Relaxed point defects in Zn3Zr3N (Fd-3m)

Each is one defect in a periodic cell, named by the atoms that it adds and removes. Nearby atoms may have rearranged, and its site needn't be the most stable one. Unless it was free, the lattice is the bulk crystal's, which may come from another functional.

One interstitial He atom (HeN8Zn24Zr24), relaxed in r2SCAN with the lattice free:
57
Lattice="-6.0504 -0.0033 6.0504 6.0475 0 6.0475 0.0033 12.0896 -0.0033" pbc="T T T"
N 0 6.04 0.007
Zn 0.003 12.083 -0.001
Zn 0.532 2.485 0.555
Zr 1.512 5.303 1.512
Zr -0.749 7.55 1.513
Zr 1.506 9.808 1.518
Zr -1.516 10.572 2.279
Zn 0.536 0.543 2.488
Zn 2.468 2.485 2.492
Zn 0.003 3.027 3.021
Zn -3.02 6.05 3.023
N 3.016 6.04 3.024
N -0.007 9.049 3.03
Zn 3.025 12.083 3.021
Zn -2.479 3.577 3.559
Zn -0.542 5.503 3.566
Zn 3.552 9.585 3.566
Zr 1.511 7.55 3.773
Zr -1.521 0.751 4.545
Zr 2.278 4.522 4.539
Zr 4.537 6.786 4.534
Zr -1.524 8.318 4.547
Zr -3.789 10.583 4.539
Zr 0.745 10.572 4.54
Zr 1.503 1.507 5.295
Zr -4.539 7.545 5.3
Zn -0.535 3.577 5.503
Zn -2.483 5.508 5.506
Zn 5.505 9.585 5.519
Zn 3.556 11.542 5.516
N 3.028 3.016 6.044
Zn 0.001 6.05 6.044
Zn 3.03 9.044 6.041
N 0.003 0.006 6.078
Zn -3.03 3.043 6.054
N -3.027 9.07 6.051
Zn -3.58 0.539 6.604
Zn 2.485 6.57 6.587
Zn 0.536 8.507 6.583
Zr 4.532 4.522 6.793
Zr -1.516 10.583 6.812
Zr -0.895 1.571 7.505
Zr 1.569 11.181 7.502
Zr 3.776 1.507 7.568
Zr 1.509 3.782 7.562
Zr -2.276 7.545 7.563
He 0.848 0.84 8.224
Zr -1.513 4.531 8.316
Zn 0.542 6.579 8.529
Zn 2.489 8.507 8.535
N 2.993 0.006 9.068
N 0.01 3.004 9.061
Zn -0.002 9.059 9.073
Zn -0.607 11.472 9.678
Zr 1.566 1.571 9.966
Zr -1.509 2.253 10.58
Zr 0.755 4.531 10.584
